Relaxed structures: Pm-3n Nb3Te(111) on P63/mmc V2AlC(0001)

1 cell of Nb3Te(111) on 7 of V2AlC(0001), with [10-1] along [5-4-10]; the film is strained by +2.5% and +2.5% in the plane and −1.8% along its normal. The learned potential PET-MAD placed the film on the substrate, for up to three pairs of terminations. DFT then relaxed up to 6 Å on each side of the interface, with the rest of the substrate held and the rest of the film rigid, and the same atoms of each slab alone.

The interface (14 Al, 14 C, 24 Nb, 8 Te and 28 V atoms), relaxed in r2SCAN+rVV10:
88
Lattice="-1.4399 7.4818 0 -5.7595 -4.9878 0 0 0 38.4" pbc="T T F"
Al -5.758 -3.321 7.32
Al -4.318 -0.827 7.32
Al -1.438 -0.827 7.32
Al -5.758 1.667 7.32
Al -2.878 1.667 7.32
Al -4.318 4.161 7.32
Al -1.438 4.161 7.32
V -5.759 -1.661 9.524
V -2.879 -1.661 9.524
V -4.319 0.833 9.524
V -1.439 0.833 9.524
V -5.759 3.327 9.524
V -2.879 3.327 9.524
V -1.439 5.821 9.524
C -5.759 -4.984 10.648
C -4.319 -2.49 10.648
C -5.759 0.004 10.648
C -2.88 0.003 10.648
C -4.319 2.497 10.648
C -1.44 2.497 10.648
C -2.88 4.991 10.648
V -5.759 -3.323 11.78
V -4.319 -0.829 11.78
V -1.439 -0.829 11.78
V -5.759 1.665 11.78
V -2.879 1.665 11.78
V -4.319 4.159 11.78
V -1.439 4.159 11.78
Al -5.76 -1.663 13.928
Al -2.88 -1.663 13.928
Al -4.32 0.831 13.928
Al -1.44 0.831 13.928
Al -5.76 3.325 13.928
Al -2.88 3.325 13.928
Al -1.44 5.819 13.928
V -1.44 -0.832 16.037
V -5.752 -3.3 16.088
V -4.345 -0.839 16.088
V -5.757 1.642 16.064
V -2.864 1.675 16.065
V -1.421 4.138 16.089
V -4.338 4.165 16.065
C -4.333 -2.481 17.249
C -5.763 -0.018 17.246
C -2.859 0.021 17.167
C -7.191 2.466 17.167
C -4.319 2.494 17.181
C -1.422 2.499 17.246
C -2.907 4.995 17.169
V -2.889 -1.624 18.293
V -4.301 0.827 18.309
V -1.401 0.822 18.29
V -5.771 3.312 18.311
V -2.886 3.342 18.311
V -1.466 5.794 18.291
V -5.761 -1.663 18.551
Nb -5.774 1.467 20.369
Nb -2.7 1.74 20.37
Nb -4.476 4.27 20.37
Te -1.435 -0.832 20.671
Nb -5.441 -3.448 21.354
Nb -4.368 -0.499 21.353
Nb -1.704 3.943 21.356
Te -4.316 2.495 22.521
Nb -2.89 -2.055 23.035
Nb -6.848 1.013 23.032
Nb -1.769 1.041 23.034
Te -5.755 -1.664 23.716
Nb -3.943 0.572 24.562
Nb -6.165 3.128 24.564
Nb -2.839 3.776 24.564
Te -1.435 -0.833 25.268
Nb -3.913 -2.297 25.994
Nb -6.127 0.247 25.996
Nb -1.466 2.046 25.995
Te -4.315 2.494 26.765
Nb -5.764 -4.567 27.544
Nb -3.237 -0.22 27.543
Nb -2.505 4.781 27.545
Te -5.755 -1.664 28.031
Nb -5.742 1.103 28.973
Nb -2.398 1.948 28.968
Nb -4.808 4.421 28.971
Te -1.436 -0.833 29.873
Nb -5.534 -3.377 30.276
Nb -4.387 -0.61 30.276
Nb -1.595 3.983 30.275
Te -4.305 2.489 31.159

The strained slab of Pm-3n Nb3Te(111) alone (24 Nb and 8 Te atoms), relaxed in r2SCAN+rVV10:
32
Lattice="-1.4399 7.4818 0 -5.7595 -4.9878 0 0 0 24" pbc="T T F"
Nb -5.715 1.566 6.541
Nb -2.806 1.741 6.541
Nb -4.411 4.17 6.541
Te -1.434 -0.837 6.946
Nb -5.259 -3.538 7.819
Nb -4.384 -0.308 7.818
Nb -1.856 3.827 7.817
Te -4.311 2.488 8.797
Nb -2.895 -2.076 9.251
Nb -6.826 1.014 9.253
Nb -1.777 1.049 9.255
Te -5.755 -1.668 10.042
Nb -3.929 0.577 10.834
Nb -6.161 3.11 10.832
Nb -2.853 3.776 10.835
Te -1.432 -0.839 11.548
Nb -3.91 -2.303 12.274
Nb -6.124 0.242 12.277
Nb -1.463 2.04 12.276
Te -4.312 2.488 13.046
Nb -5.761 -4.573 13.825
Nb -3.234 -0.226 13.823
Nb -2.502 4.775 13.825
Te -5.752 -1.67 14.311
Nb -2.395 1.942 15.248
Nb -5.739 1.097 15.253
Nb -4.806 4.415 15.252
Te -1.433 -0.839 16.153
Nb -5.531 -3.383 16.556
Nb -4.384 -0.616 16.557
Nb -1.592 3.977 16.555
Te -4.302 2.483 17.439

The interface (14 Al, 14 C, 24 Nb, 8 Te and 28 V atoms), relaxed in r2SCAN+rVV10:
88
Lattice="-1.4399 7.4818 0 -5.7595 -4.9878 0 0 0 38.4" pbc="T T F"
Al -5.758 -3.321 7.457
Al -4.318 -0.827 7.457
Al -1.438 -0.827 7.457
Al -5.758 1.667 7.457
Al -2.878 1.667 7.457
Al -4.318 4.161 7.457
Al -1.438 4.161 7.457
V -5.759 -1.661 9.662
V -2.879 -1.661 9.662
V -4.319 0.833 9.662
V -1.439 0.833 9.662
V -5.759 3.327 9.662
V -2.879 3.327 9.662
V -1.439 5.821 9.662
C -5.759 -4.984 10.785
C -4.319 -2.49 10.785
C -5.759 0.004 10.785
C -2.88 0.003 10.785
C -4.319 2.497 10.785
C -1.44 2.497 10.785
C -2.88 4.991 10.785
V -5.759 -3.323 11.917
V -4.319 -0.829 11.917
V -1.439 -0.829 11.917
V -5.759 1.665 11.917
V -2.879 1.665 11.917
V -4.319 4.159 11.917
V -1.439 4.159 11.917
Al -5.76 -1.663 14.066
Al -2.88 -1.663 14.066
Al -4.32 0.831 14.066
Al -1.44 0.831 14.066
Al -5.76 3.325 14.066
Al -2.88 3.325 14.066
Al -1.44 5.819 14.066
V -5.752 -3.317 16.225
V -4.346 -0.839 16.201
V -1.419 -0.849 16.201
V -5.772 1.664 16.226
V -2.875 1.69 16.201
V -4.316 4.146 16.226
V -1.44 4.156 16.235
C -2.88 0 17.235
C -5.76 -4.968 17.347
C -4.302 -2.503 17.345
C -4.336 2.484 17.346
C -5.767 -0.005 17.38
C -1.441 2.504 17.38
C -2.871 4.985 17.381
V -2.883 -1.621 18.405
V -4.283 0.815 18.406
V -1.474 0.809 18.407
V -5.709 -1.706 18.486
V -5.76 3.326 18.531
V -2.942 3.305 18.488
V -1.427 5.884 18.487
Te -1.437 4.157 20.493
Te -2.883 0.002 20.779
Nb -0.313 1.287 20.813
Nb -5.279 1.585 20.813
Nb -4.488 4.617 20.816
Nb -5.241 -1.514 22.293
Nb -3.008 2.803 22.292
Nb -1.831 6.193 22.292
Te -5.76 3.325 23.101
Nb -2.522 -1.842 23.749
Nb -4.652 0.611 23.747
Nb -1.467 1.229 23.749
Te -1.439 4.156 24.431
Nb -4.686 -2.271 25.256
Nb -3.941 2.696 25.258
Nb -1.451 7.051 25.256
Te -2.88 -0.003 25.993
Nb -5.716 0.443 26.715
Nb -1.078 2.233 26.713
Nb -3.286 4.8 26.715
Te -5.761 3.323 27.479
Nb -4.32 -1.25 28.28
Nb -1.08 -0.628 28.283
Nb -3.239 1.869 28.278
Te -1.439 4.154 28.723
Nb -5.526 1.375 29.682
Nb -0.365 1.608 29.683
Nb -4.184 4.496 29.689
Te -2.887 0.003 30.626
Nb -5.557 -1.223 30.976
Nb -2.6 2.925 30.979
Nb -1.937 5.782 30.967

The strained slab of Pm-3n Nb3Te(111) alone (24 Nb and 8 Te atoms), relaxed in r2SCAN+rVV10:
32
Lattice="-1.4399 7.4818 0 -5.7595 -4.9878 0 0 0 24" pbc="T T F"
Te -1.442 4.163 6.542
Nb -5.983 -3.734 7.436
Nb -5.307 1.675 7.436
Nb -4.553 4.564 7.441
Te -2.882 0.006 7.85
Nb -5.377 -1.569 8.719
Nb -2.99 2.945 8.721
Nb -1.719 6.102 8.728
Te -5.76 3.325 9.666
Nb -2.513 -1.877 10.167
Nb -4.696 0.618 10.166
Nb -1.439 1.256 10.167
Te -1.441 4.155 10.925
Nb -4.679 -2.251 11.735
Nb -3.928 2.679 11.733
Nb -1.478 7.048 11.737
Te -2.884 -0.002 12.456
Nb -5.72 0.444 13.178
Nb -1.081 2.235 13.176
Nb -3.289 4.801 13.178
Te -5.765 3.324 13.942
Nb -4.323 -1.248 14.744
Nb -1.084 -0.627 14.746
Nb -3.243 1.871 14.741
Te -1.442 4.155 15.186
Nb -5.53 1.376 16.145
Nb -0.368 1.609 16.146
Nb -4.188 4.498 16.152
Te -2.89 0.004 17.089
Nb -5.56 -1.221 17.439
Nb -2.604 2.926 17.442
Nb -1.941 5.783 17.43

The interface (14 Al, 14 C, 24 Nb, 8 Te and 28 V atoms), relaxed in r2SCAN+rVV10:
88
Lattice="-1.4399 7.4818 0 -5.7595 -4.9878 0 0 0 38.4" pbc="T T F"
V -5.761 -3.327 7.245
V -4.321 -0.833 7.245
V -1.441 -0.833 7.245
V -5.761 1.661 7.245
V -2.881 1.661 7.245
V -4.321 4.155 7.245
V -1.441 4.155 7.245
C -4.319 -2.495 8.309
C -5.759 -0.001 8.309
C -2.879 -0.001 8.309
C -4.319 2.493 8.309
C -1.439 2.493 8.309
C -2.879 4.987 8.309
C -1.44 7.481 8.309
V -5.757 -1.663 9.444
V -2.877 -1.663 9.444
V -4.317 0.831 9.444
V -1.437 0.831 9.444
V -5.757 3.325 9.444
V -2.877 3.325 9.444
V -1.437 5.819 9.444
Al -5.76 -3.325 11.595
Al -4.32 -0.831 11.595
Al -1.44 -0.831 11.595
Al -5.76 1.663 11.595
Al -2.88 1.663 11.595
Al -4.32 4.157 11.595
Al -1.44 4.157 11.595
V -5.752 -1.659 13.741
V -2.879 -1.662 13.744
V -4.323 0.837 13.749
V -1.441 0.827 13.741
V -5.76 3.321 13.75
V -2.884 3.332 13.74
V -1.434 5.822 13.749
C -1.439 2.494 14.847
C -4.319 -2.501 14.867
C -5.75 -0.002 14.886
C -2.885 0.004 14.867
C -0.007 -0.007 14.887
C -4.322 2.504 14.886
C -2.874 4.992 14.867
V -5.771 -3.312 15.97
V -4.309 -0.845 15.997
V -1.458 -0.835 15.999
V -5.76 1.661 16.003
V -2.862 1.665 15.969
V -1.447 4.139 15.969
V -4.313 4.172 15.999
Al -5.744 -1.631 18.131
Al -4.32 0.738 18.071
Al -1.421 0.802 18.133
Al -2.912 3.326 18.134
Al -5.675 3.37 18.072
Al -1.518 5.868 18.072
Al -2.877 -1.664 18.916
Nb -5.535 -3.277 20.293
Nb -2.949 1.447 20.295
Nb -1.591 4.328 20.297
Te -5.758 1.663 20.889
Nb -4.664 -1.07 21.413
Nb -1.471 -0.413 21.412
Nb -3.939 3.976 21.413
Te -1.437 2.492 22.45
Nb -4.657 -3.893 23.039
Nb -3.919 0.994 23.037
Nb -1.496 5.392 23.038
Te -2.876 -1.662 23.724
Nb -5.739 -1.226 24.552
Nb -1.065 0.598 24.552
Nb -3.267 3.121 24.551
Te -5.755 1.662 25.267
Nb -4.346 -2.942 25.994
Nb -3.248 0.248 25.995
Nb -2.474 5.185 25.993
Te -1.435 2.495 26.764
Nb -5.385 -0.206 27.544
Nb -0.357 -0.22 27.542
Nb -4.324 2.915 27.543
Te -2.875 -1.664 28.03
Nb -5.278 -3.039 28.967
Nb -2.863 1.104 28.972
Nb -1.929 4.422 28.97
Te -5.756 1.661 29.872
Nb -4.475 -1.004 30.274
Nb -1.508 -0.609 30.275
Nb -4.094 4.105 30.275
Te -1.425 2.49 31.158
